Relaxed structures: Cmcm BaPd(010) on Fm-3m LaMg3(111)

6 cells of BaPd(010) on 5 of LaMg3(111), with [001] along [1-21]; the film is strained by +0.1% and −0.8% in the plane and +0.6% along its normal. The learned potential PET-MAD placed the film on the substrate, for up to three pairs of terminations. DFT then relaxed up to 6 Å on each side of the interface, with the rest of the substrate held and the rest of the film rigid, and the same atoms of each slab alone.

The strained slab of Cmcm BaPd(010) alone (24 Ba and 24 Pd atoms), relaxed in r2SCAN+rVV10:
48
Lattice="0 9.1483 0 -13.2045 -4.5742 0 0 0 22.4" pbc="T T F"
Ba -12.854 -2.423 6.577
Ba -8.459 -2.436 6.581
Ba -8.444 2.139 6.583
Ba -4.049 2.146 6.587
Ba -12.858 2.151 6.58
Ba -4.067 6.72 6.582
Pd -10.659 -0.135 7.566
Pd -6.257 -0.146 7.564
Pd -1.86 -0.131 7.574
Pd -10.661 4.441 7.555
Pd -6.26 4.43 7.572
Pd -1.854 4.442 7.559
Pd -10.658 -2.422 9.088
Pd -6.253 2.14 9.093
Pd -10.658 2.158 9.08
Pd -1.852 2.159 9.087
Pd -6.258 6.718 9.091
Pd -1.858 6.724 9.088
Ba -12.857 -0.137 9.913
Ba -8.459 -0.142 9.917
Ba -4.053 -0.142 9.918
Ba -12.863 4.435 9.918
Ba -8.459 4.431 9.918
Ba -4.054 4.435 9.917
Ba -10.658 -2.432 12.488
Ba -10.658 2.142 12.488
Ba -6.256 2.142 12.488
Ba -1.855 2.142 12.488
Ba -6.256 6.716 12.488
Ba -1.855 6.716 12.488
Pd -12.853 -0.141 13.327
Pd -8.451 -0.142 13.327
Pd -4.05 -0.141 13.327
Pd -12.853 4.433 13.327
Pd -8.451 4.433 13.327
Pd -4.05 4.433 13.327
Pd -12.86 -2.427 14.846
Pd -8.458 -2.427 14.846
Pd -12.86 2.147 14.846
Pd -8.458 2.147 14.846
Pd -4.057 2.147 14.846
Pd -4.057 6.721 14.846
Ba -10.655 -0.142 15.823
Ba -6.254 -0.142 15.823
Ba -1.852 -0.142 15.823
Ba -10.655 4.432 15.823
Ba -6.254 4.432 15.823
Ba -1.852 4.432 15.823

The interface (24 Ba, 15 La, 45 Mg and 24 Pd atoms), relaxed in r2SCAN+rVV10:
108
Lattice="0 9.1483 0 -13.2045 -4.5742 0 0 0 36" pbc="T T F"
La -10.563 0.008 6.504
La -5.281 0.008 6.504
La 0.001 0.008 6.504
La -7.922 4.582 6.504
La -2.64 4.582 6.504
Mg -10.56 -3.044 7.674
Mg -13.2 1.53 7.674
Mg -7.919 1.531 7.674
Mg -2.637 1.53 7.674
Mg -5.278 6.105 7.674
Mg -7.924 -1.522 8.611
Mg -10.565 3.052 8.611
Mg -5.283 3.052 8.611
Mg -0.001 3.052 8.611
Mg -2.642 7.627 8.611
Mg -10.563 0.002 9.701
Mg -5.281 0.002 9.701
Mg 0.001 0.002 9.701
Mg -7.922 4.577 9.701
Mg -2.64 4.576 9.701
La -10.565 -3.047 10.825
La -7.924 1.527 10.825
La -2.642 1.527 10.825
La -5.283 6.101 10.825
La -0.001 6.101 10.825
Mg -7.923 -1.525 11.863
Mg -10.564 3.049 11.863
Mg -5.282 3.049 11.863
Mg 0 3.049 11.863
Mg -2.641 7.624 11.863
Mg -10.564 0 12.941
Mg -5.282 0 12.941
Mg 0 0 12.941
Mg -7.923 4.574 12.941
Mg -2.641 4.574 12.941
Mg -13.178 1.511 13.946
Mg -5.301 6.085 13.946
Mg -10.596 -3.02 13.956
Mg -2.639 1.47 14.011
Mg -7.888 1.552 13.955
La -7.919 -1.509 15.108
La -10.563 3.066 15.107
La -5.226 3.065 15.192
La -0.059 3.069 15.197
La -2.638 7.555 15.164
Mg -10.553 0.02 16.387
Mg -7.93 4.594 16.385
Mg -5.261 -0.001 16.494
Mg -0.015 0 16.494
Mg -10.481 -3.11 16.905
Mg -7.997 1.458 16.902
Mg -2.641 4.536 16.916
Mg -5.247 6.06 16.911
Mg -0.026 6.062 16.912
Mg -2.635 1.505 17.101
Mg -7.34 -1.527 18.394
Mg -12.226 -1.393 18.44
Mg -11.136 3.047 18.394
Mg -6.268 3.18 18.445
Mg -2.639 7.58 18.41
Ba -4.821 0.647 20.285
Ba -0.448 0.644 20.287
Ba -9.335 0.66 20.269
Ba -9.139 5.237 20.274
Ba -4.714 5.362 20.468
Ba -0.553 5.365 20.467
Pd -11.574 -1.596 21.037
Pd -6.902 2.98 21.043
Pd -7.09 -1.579 21.081
Pd -11.381 2.999 21.084
Pd -2.635 7.619 21.145
Pd -2.634 2.989 21.443
Pd -11.405 -3.861 22.734
Pd -7.062 0.709 22.729
Pd -11.443 0.701 22.771
Pd -7.028 5.276 22.775
Pd -2.629 0.645 22.867
Pd -2.635 5.359 22.932
Ba -9.264 -1.584 23.583
Ba -9.207 2.989 23.581
Ba -4.858 2.972 23.639
Ba -0.408 2.974 23.637
Ba -4.879 -1.541 23.663
Ba -0.385 7.605 23.662
Ba -11.436 -3.866 26.216
Ba -11.436 0.708 26.216
Ba -7.034 0.708 26.216
Ba -2.633 0.708 26.216
Ba -7.034 5.282 26.216
Ba -2.633 5.282 26.216
Pd -9.229 -1.575 27.055
Pd -4.828 -1.575 27.055
Pd -9.229 2.999 27.055
Pd -4.828 2.999 27.055
Pd -0.426 2.999 27.055
Pd -0.426 7.573 27.055
Pd -9.236 0.713 28.575
Pd -4.835 0.713 28.575
Pd -0.433 0.713 28.575
Pd -9.236 5.287 28.575
Pd -4.835 5.287 28.575
Pd -0.433 5.287 28.575
Ba -11.433 -1.576 29.552
Ba -7.032 -1.576 29.552
Ba -11.433 2.999 29.552
Ba -7.032 2.999 29.552
Ba -2.63 2.999 29.552
Ba -2.63 7.573 29.552

The interface (24 Ba, 15 La, 45 Mg and 24 Pd atoms), relaxed in r2SCAN+rVV10:
108
Lattice="0 9.1483 0 -13.2045 -4.5742 0 0 0 35.84" pbc="T T F"
Mg -7.921 -1.518 6.699
Mg -10.562 3.056 6.699
Mg -5.28 3.056 6.699
Mg 0.001 3.056 6.699
Mg -2.64 7.63 6.699
Mg -13.203 -4.567 7.264
Mg -10.562 0.007 7.264
Mg -5.28 0.007 7.264
Mg -7.921 4.581 7.264
Mg -2.639 4.581 7.264
La -10.562 -3.042 8.434
La -7.921 1.533 8.434
La -2.64 1.533 8.434
La -5.281 6.107 8.434
La 0.001 6.107 8.434
Mg -13.202 -1.518 9.656
Mg -7.92 -1.518 9.656
Mg -10.561 3.056 9.656
Mg -5.279 3.056 9.656
Mg -2.638 7.63 9.656
Mg -10.562 0.001 10.63
Mg -5.28 0 10.63
Mg 0.001 0 10.63
Mg -7.921 4.575 10.63
Mg -2.64 4.575 10.63
Mg -10.564 -3.049 11.718
Mg -7.923 1.525 11.718
Mg -2.641 1.525 11.718
Mg -5.282 6.099 11.718
Mg 0 6.099 11.718
La -7.923 -1.525 12.796
La -10.564 3.049 12.796
La -5.282 3.049 12.796
La 0 3.049 12.796
La -2.641 7.624 12.796
Mg -10.557 0.003 13.737
Mg -2.644 4.576 13.717
Mg -7.916 4.571 13.924
Mg -5.283 -0.002 13.966
Mg -13.201 4.566 13.951
Mg -10.544 -3.032 14.875
Mg -7.939 1.53 14.93
Mg -2.645 1.529 14.925
Mg -5.267 6.098 14.933
Mg 0.001 6.082 14.918
Mg -5.323 3.059 16.041
Mg -13.185 -1.608 16.083
Mg -7.886 -1.5 16.059
Mg -10.529 3.124 16.052
Mg -2.666 7.682 16.08
La -10.596 0.018 16.834
La -2.625 4.542 16.801
La -13.188 4.537 17.24
La -7.883 4.611 17.191
La -5.298 0.078 17.259
Mg -10.411 -3.098 17.956
Mg -8.243 1.432 18.145
Mg -2.636 1.41 18.118
Mg -0.054 5.804 18.141
Mg -5.013 5.965 18.149
Ba -10.986 3.192 20.033
Ba -2.412 7.693 20.047
Ba -7.205 -1.368 20.129
Pd -0.297 0.828 20.057
Pd -4.456 0.737 20.153
Ba -6.234 3.198 20.214
Pd -8.915 5.332 20.195
Ba -11.397 -1.144 20.338
Ba -2.232 3.603 20.407
Pd -8.894 1.13 20.742
Pd -4.63 5.77 20.803
Pd -0.106 5.823 20.861
Pd -4.632 -1.074 22.372
Pd -8.827 3.452 22.376
Pd -0.112 8.148 22.387
Pd -9.038 -1.032 22.649
Pd -4.455 3.607 22.73
Pd -0.15 3.609 22.758
Ba -11.132 -3.483 23.227
Ba -2.331 1.101 23.162
Ba -6.679 1.116 23.319
Ba -6.811 5.728 23.323
Ba -11.104 1.253 23.419
Ba -2.347 5.872 23.474
Ba -8.934 -1.115 25.948
Ba -4.533 -1.115 25.948
Ba -8.934 3.459 25.948
Ba -4.533 3.459 25.948
Ba -0.131 3.459 25.948
Ba -0.131 8.033 25.948
Pd -11.129 -3.399 26.787
Pd -11.129 1.176 26.787
Pd -6.728 1.175 26.787
Pd -2.326 1.176 26.787
Pd -6.728 5.75 26.787
Pd -2.326 5.75 26.787
Pd -11.136 -1.11 28.306
Pd -6.735 -1.11 28.306
Pd -11.136 3.464 28.306
Pd -6.735 3.464 28.306
Pd -2.333 3.464 28.306
Pd -2.333 8.038 28.306
Ba -8.932 1.175 29.284
Ba -4.53 1.175 29.284
Ba -0.129 1.175 29.284
Ba -8.932 5.749 29.284
Ba -4.53 5.749 29.284
Ba -0.129 5.749 29.284
